Relaxed structures from a DFT study of the aqueous equilibrium C3H7NO2 ⇌ C3H6NO2⁻ + H⁺; ligand, in any protonation state: β-alaninate

They can include metastable forms and fragments. Learned potentials proposed many of the starting structures.

A dissolved species (3 C, 7 H, 1 N and 2 O atoms, singlet), relaxed in B3LYP-D4 in a continuum of water:
13
pbc="F F F"
N -0.729 1.276 0.198
C -0.766 0.009 -0.593
C 0.115 -1.047 0.062
C 1.589 -0.644 0.239
O 2.439 -1.565 0.327
O 1.856 0.596 0.321
H 0.289 1.466 0.367
H -1.197 1.176 1.108
H -1.81 -0.323 -0.664
H -0.406 0.258 -1.601
H -0.277 -1.294 1.065
H 0.06 -1.971 -0.53
H -1.163 2.063 -0.298

A dissolved species with 12 outer waters (3 C, 31 H, 1 N and 14 O atoms, singlet), relaxed in B3LYP-D4 in a continuum of water:
49
pbc="F F F"
N -2.231 0.557 -1.343
C -2.181 -0.612 -2.268
C -1.284 -1.713 -1.731
C 0.143 -1.277 -1.404
O 0.814 -2.032 -0.638
O 0.581 -0.197 -1.889
H -1.291 0.96 -1.236
H -2.555 0.296 -0.386
H -3.21 -0.977 -2.389
H -1.83 -0.24 -3.238
H -1.721 -2.177 -0.835
H -1.218 -2.512 -2.489
H -2.816 1.307 -1.751
O 0.357 -4.756 -0.57
H -0.162 -4.917 0.231
H 0.481 -3.778 -0.589
O 3.833 1.263 0.357
H 4.124 1.717 1.161
H 2.906 1.579 0.202
O 0.721 3.937 -1.854
H -0.044 4.444 -1.543
H 0.879 3.251 -1.155
O 1.242 -0.659 3.058
H 1.93 -0.885 2.38
H 1.658 -0.778 3.942
O -2.865 2.488 -3.379
H -1.899 2.34 -3.534
H -2.946 3.436 -3.197
O -0.147 1.973 -3.634
H 0.072 1.165 -3.125
H 0.185 2.71 -3.069
O -0.693 -2.185 1.816
H -0.21 -2.255 0.967
H -0.054 -1.707 2.396
O 2.91 -1.299 0.997
H 2.216 -1.499 0.324
H 3.293 -0.431 0.735
O -0.249 1.437 2.066
H 0.293 0.735 2.501
H -1.09 0.983 1.841
O -2.475 -0.179 1.362
H -1.908 -0.979 1.535
H -3.241 -0.261 1.949
O 2.419 -0.987 5.556
H 2.053 -1.738 6.049
H 2.283 -0.225 6.142
O 1.229 1.862 -0.18
H 1.037 1.096 -0.769
H 0.663 1.723 0.625

A dissolved species with 12 outer waters (3 C, 31 H, 1 N and 14 O atoms, singlet), relaxed in B3LYP-D4 in a continuum of water:
49
pbc="F F F"
N -2.619 0.355 -0.506
C -2.805 -0.406 -1.775
C -1.521 -1.107 -2.189
C -0.303 -0.204 -2.37
O 0.784 -0.755 -2.696
O -0.437 1.041 -2.163
H -1.94 1.112 -0.671
H -2.23 -0.255 0.264
H -3.604 -1.14 -1.607
H -3.141 0.308 -2.538
H -1.25 -1.885 -1.457
H -1.696 -1.634 -3.14
H -3.498 0.772 -0.181
O 1.083 1.991 -0.002
H 1.303 2.921 -0.245
H 0.489 1.685 -0.722
O -0.505 -3.55 0.548
H 0.205 -3.395 -0.131
H -0.085 -4.087 1.236
O 1.723 4.422 -1.146
H 1.502 3.989 -2.009
H 1.064 5.123 -1.037
O 3.477 -1.913 0.091
H 3.354 -1.054 -0.38
H 3.111 -1.765 0.995
O 1.155 2.911 -3.361
H 0.607 3.31 -4.053
H 0.595 2.194 -2.967
O 1.416 -3.093 -1.319
H 2.182 -2.743 -0.8
H 1.138 -2.326 -1.871
O -2.707 -0.63 3.844
H -3.626 -0.385 3.654
H -2.332 -0.922 2.975
O -1.438 -1.168 1.483
H -1.091 -2.043 1.17
H -0.642 -0.616 1.693
O 0.604 0.492 2.213
H 0.77 1.141 1.488
H 0.115 0.962 2.931
O 2.957 0.374 -1.388
H 2.467 0.995 -0.808
H 2.24 -0.002 -1.951
O 2.367 -1.539 2.613
H 1.761 -0.762 2.525
H 3.03 -1.269 3.266
O -0.962 1.466 4.262
H -1.406 2.308 4.078
H -1.664 0.776 4.158

A dissolved species with 12 outer waters (3 C, 31 H, 1 N and 14 O atoms, singlet), relaxed in B3LYP-D4 in a continuum of water:
49
pbc="F F F"
N -2.689 1.536 0.531
C -2.817 1.568 -0.954
C -1.856 0.597 -1.615
C -0.376 0.897 -1.395
O 0.446 -0.016 -1.711
O -0.033 2.013 -0.916
H -1.709 1.657 0.813
H -3.032 0.622 0.919
H -3.856 1.308 -1.194
H -2.634 2.598 -1.282
H -2.051 -0.437 -1.291
H -2.029 0.613 -2.703
H -3.203 2.335 0.954
O 2.247 -3.741 -0.971
H 2.921 -3.052 -1.178
H 2.28 -3.869 0.005
O -3.563 -1.003 1.285
H -2.795 -1.627 1.172
H -3.875 -1.144 2.192
O 2.474 2.242 0.11
H 2.521 3.027 0.674
H 1.561 2.239 -0.28
O -3.425 4.221 1.172
H -2.542 4.402 0.766
H -3.343 4.509 2.094
O 0.729 -1.945 2.515
H 1.186 -1.275 1.937
H 0.686 -1.561 3.403
O 1.978 -0.437 0.705
H 2.257 0.503 0.741
H 1.451 -0.471 -0.119
O -1.471 -2.685 0.969
H -1.054 -2.682 0.07
H -0.745 -2.417 1.575
O -0.998 4.481 -0.125
H -0.268 4.833 0.407
H -0.693 3.59 -0.418
O 3.045 0.616 -2.272
H 2.088 0.413 -2.118
H 3.244 1.25 -1.56
O 4.159 -1.841 -1.714
H 3.787 -0.939 -1.888
H 4.807 -1.71 -1.006
O -0.238 -2.664 -1.487
H -0.044 -1.708 -1.634
H 0.649 -3.069 -1.321
O 2.142 -4.187 1.781
H 1.671 -3.402 2.151
H 3.008 -4.188 2.215

A dissolved species (3 C, 6 H, 1 N and 2 O atoms, charge -1, singlet), relaxed in B3LYP-D4 in a continuum of water:
12
pbc="F F F"
N -0.799 0.202 -1.546
C -0.926 -0.414 -0.221
C 0.001 0.148 0.859
C 1.503 -0.051 0.609
O 1.874 -1.064 -0.05
O 2.293 0.802 1.11
H -0.952 1.211 -1.48
H 0.151 0.081 -1.901
H -1.97 -0.295 0.115
H -0.756 -1.498 -0.327
H -0.223 -0.346 1.823
H -0.195 1.223 1.009

A dissolved species (3 C, 6 H, 1 N and 2 O atoms, charge -1, singlet), relaxed in B3LYP-D4 in a continuum of water:
12
pbc="F F F"
N -1.015 -1.304 0.198
C -0.766 0.095 0.569
C 0.095 0.81 -0.465
C 1.534 0.291 -0.617
O 2.048 -0.361 0.335
O 2.136 0.581 -1.692
H -0.143 -1.835 0.246
H -1.646 -1.739 0.873
H -0.295 0.194 1.567
H -1.74 0.608 0.629
H -0.391 0.785 -1.454
H 0.181 1.876 -0.188

A dissolved species (3 C, 6 H, 1 N and 2 O atoms, charge -1, singlet), relaxed in B3LYP-D4 in a continuum of water:
12
pbc="F F F"
N 1.855 -0.253 0.684
C 0.414 -0.002 0.734
C -0.296 -0.013 -0.633
C -1.797 0.26 -0.495
O -2.598 -0.711 -0.619
O -2.15 1.447 -0.232
H 2.313 0.443 0.091
H 2.04 -1.16 0.251
H -0.047 -0.761 1.388
H 0.249 0.974 1.22
H -0.136 -0.99 -1.117
H 0.153 0.766 -1.272

A dissolved species (3 C, 6 H, 1 N and 2 O atoms, charge -1, singlet), relaxed in B3LYP-D4 in a continuum of water:
12
pbc="F F F"
N 1.832 -0.162 0.591
C 0.367 -0.103 0.691
C -0.253 0.208 -0.666
C -1.781 0.333 -0.696
O -2.415 0.381 0.396
O -2.324 0.401 -1.839
H 2.111 -0.934 -0.019
H 2.237 -0.367 1.506
H -0.071 -1.042 1.083
H 0.105 0.69 1.409
H 0.036 -0.563 -1.401
H 0.156 1.158 -1.055

A dissolved species with 12 outer waters (3 C, 30 H, 1 N and 14 O atoms, charge -1, singlet), relaxed in B3LYP-D4 in a continuum of water:
48
pbc="F F F"
N -1.933 1.462 0.945
C -1.122 2.669 1.168
C 0.082 2.714 0.234
C 1.027 1.522 0.325
O 1.11 0.861 1.396
O 1.706 1.243 -0.713
H -1.446 0.641 1.31
H -2.806 1.522 1.47
H -0.79 2.755 2.217
H -1.753 3.547 0.961
H -0.242 2.808 -0.813
H 0.686 3.611 0.456
O 3.463 -0.733 -1.417
H 3.399 -1.506 -0.809
H 2.842 -0.059 -1.048
O -3.598 -1.335 2.016
H -4.162 -2.013 2.416
H -2.71 -1.448 2.449
O -0.014 0.804 3.881
H 0.732 0.675 4.485
H 0.396 0.928 2.989
O -0.633 -2.258 -1.13
H -0.392 -1.473 -1.677
H -1.598 -2.143 -0.955
O -2.537 0.81 -1.65
H -1.694 0.561 -2.074
H -2.286 1.099 -0.715
O 0.766 -1.874 1.155
H 0.962 -0.908 1.198
H 0.235 -1.995 0.322
O 3.185 -2.86 0.369
H 2.293 -2.572 0.697
H 3.025 -3.701 -0.085
O 2.247 -1.304 -3.786
H 2.759 -1.123 -2.953
H 2.726 -0.835 -4.485
O 0.092 -0.018 -2.628
H 0.628 0.492 -1.982
H 0.772 -0.453 -3.194
O -3.318 -1.693 -0.723
H -3.15 -0.787 -1.081
H -3.434 -1.565 0.248
O 2.119 3.054 -2.732
H 2.897 2.699 -3.186
H 1.95 2.416 -1.996
O -1.153 -1.631 3.158
H -0.824 -0.776 3.52
H -0.503 -1.832 2.444

A dissolved species with 12 outer waters (3 C, 30 H, 1 N and 14 O atoms, charge -1, singlet), relaxed in B3LYP-D4 in a continuum of water:
48
pbc="F F F"
N -1.176 -1.207 1.18
C -1.554 0.135 1.65
C -1.559 1.157 0.514
C -0.211 1.381 -0.159
O 0.827 1.45 0.578
O -0.169 1.503 -1.412
H -0.186 -1.232 0.925
H -1.283 -1.884 1.938
H -0.902 0.486 2.468
H -2.574 0.074 2.06
H -2.297 0.882 -0.252
H -1.866 2.134 0.925
O 1.24 -2.959 -0.933
H 1.612 -2.242 -0.373
H 1.125 -2.546 -1.815
O -5.225 1.32 0.992
H -4.367 1.407 1.432
H -5.162 0.471 0.489
O 2.356 -0.892 0.591
H 1.797 -0.084 0.549
H 2.493 -1.028 1.558
O 0.89 -1.643 -3.407
H 1.208 -2.014 -4.243
H 1.405 -0.801 -3.265
O 1.399 1.56 3.228
H 2.067 2.259 3.278
H 1.108 1.55 2.28
O 2.493 -0.959 3.358
H 2.147 -0.033 3.406
H 3.383 -0.918 3.739
O -2.693 -1.935 -0.988
H -2.32 -1.389 -1.721
H -2.128 -1.693 -0.189
O -5.164 -1.017 -0.466
H -4.249 -1.369 -0.656
H -5.622 -1.739 -0.01
O -1.552 -0.337 -2.965
H -0.767 -0.862 -3.235
H -1.164 0.382 -2.414
O 3.055 2.867 -0.081
H 2.219 2.38 0.135
H 3.369 3.214 0.767
O 2.049 0.718 -2.849
H 2.823 0.614 -2.248
H 1.324 1.072 -2.279
O 4.174 0.492 -1.01
H 3.682 -0.111 -0.409
H 3.947 1.384 -0.659

A dissolved species with 12 outer waters (3 C, 30 H, 1 N and 14 O atoms, charge -1, singlet), relaxed in B3LYP-D4 in a continuum of water:
48
pbc="F F F"
N -1.479 -0.368 2.315
C -1.854 1.057 2.309
C -1.547 1.722 0.966
C -0.071 1.687 0.587
O 0.784 2.049 1.443
O 0.242 1.285 -0.577
H -0.46 -0.467 2.326
H -1.805 -0.806 3.179
H -1.357 1.614 3.122
H -2.938 1.122 2.488
H -2.138 1.262 0.163
H -1.839 2.784 1.029
O 2.863 0.312 1.938
H 2.442 -0.572 1.818
H 2.147 0.959 1.734
O 2.364 0.177 -4.125
H 3.149 -0.385 -4.2
H 2.497 0.697 -3.287
O 1.65 -2.147 1.503
H 2.302 -2.837 1.309
H 1.182 -1.985 0.644
O 4.576 0.595 -0.147
H 4.843 -0.295 -0.422
H 3.984 0.454 0.64
O -1.478 0.89 -2.688
H -0.923 1.089 -1.895
H -0.994 0.147 -3.121
O -2.236 -1.866 0.174
H -2.802 -1.317 -0.421
H -2.022 -1.285 0.977
O -3.388 -4.229 0.908
H -2.692 -4.896 0.806
H -2.961 -3.377 0.636
O 0.065 -1.271 -3.586
H 0.176 -1.503 -2.637
H 0.901 -0.799 -3.816
O 2.631 1.628 -1.849
H 3.343 1.259 -1.275
H 1.799 1.517 -1.324
O 0.323 3.878 3.42
H 0.993 3.682 4.091
H 0.452 3.181 2.729
O 0.289 -1.522 -0.791
H -0.64 -1.721 -0.502
H 0.339 -0.543 -0.722
O -3.674 -0.263 -1.573
H -2.903 0.166 -2.032
H -4.137 -0.759 -2.264
